Relaxed crystal structures

GdYAu (Pnma), relaxed in r2SCAN:
{"group": "Pnma", "cell": {"a": 7.136, "b": 4.998, "c": 9.007}, "sites": [["Y", "4c", 0.012, 0.25, 0.6741], ["Gd", "4c", 0.1473, 0.25, 0.0834], ["Au", "4c", 0.7397, 0.25, 0.0974]]}

LaGdPt (Pnma), relaxed in r2SCAN:
{"group": "Pnma", "cell": {"a": 7.41, "b": 4.95, "c": 8.906}, "sites": [["La", "4c", 0.0095, 0.25, 0.6714], ["Gd", "4c", 0.1411, 0.25, 0.086], ["Pt", "4c", 0.7532, 0.25, 0.0823]]}

CeGdPt (Pnma), relaxed in r2SCAN:
{"group": "Pnma", "cell": {"a": 7.254, "b": 4.9, "c": 8.936}, "sites": [["Ce", "4c", 0.0081, 0.25, 0.6721], ["Gd", "4c", 0.1434, 0.25, 0.0879], ["Pt", "4c", 0.745, 0.25, 0.0824]]}

GdCuAu (Pnma), relaxed in r2SCAN:
{"group": "Pnma", "cell": {"a": 6.939, "b": 4.476, "c": 7.68}, "sites": [["Gd", "4c", -0.0025, 0.25, 0.7092], ["Cu", "4c", 0.1976, 0.25, 0.0838], ["Au", "4c", 0.7899, 0.25, 0.0867]]}

GdAgAu (Pnma), relaxed in r2SCAN:
{"group": "Pnma", "cell": {"a": 7.489, "b": 3.992, "c": 8.855}, "sites": [["Gd", "4c", 0.0718, 0.25, 0.6961], ["Ag", "4c", 0.1216, 0.25, 0.0646], ["Au", "4c", 0.7178, 0.25, 0.1216]]}

LaAgAu (Pnma), no spin, relaxed in r2SCAN:
{"group": "Pnma", "cell": {"a": 7.682, "b": 4.204, "c": 8.978}, "sites": [["La", "4c", 0.0638, 0.25, 0.6971], ["Ag", "4c", 0.1244, 0.25, 0.0624], ["Au", "4c", 0.7289, 0.25, 0.1192]]}
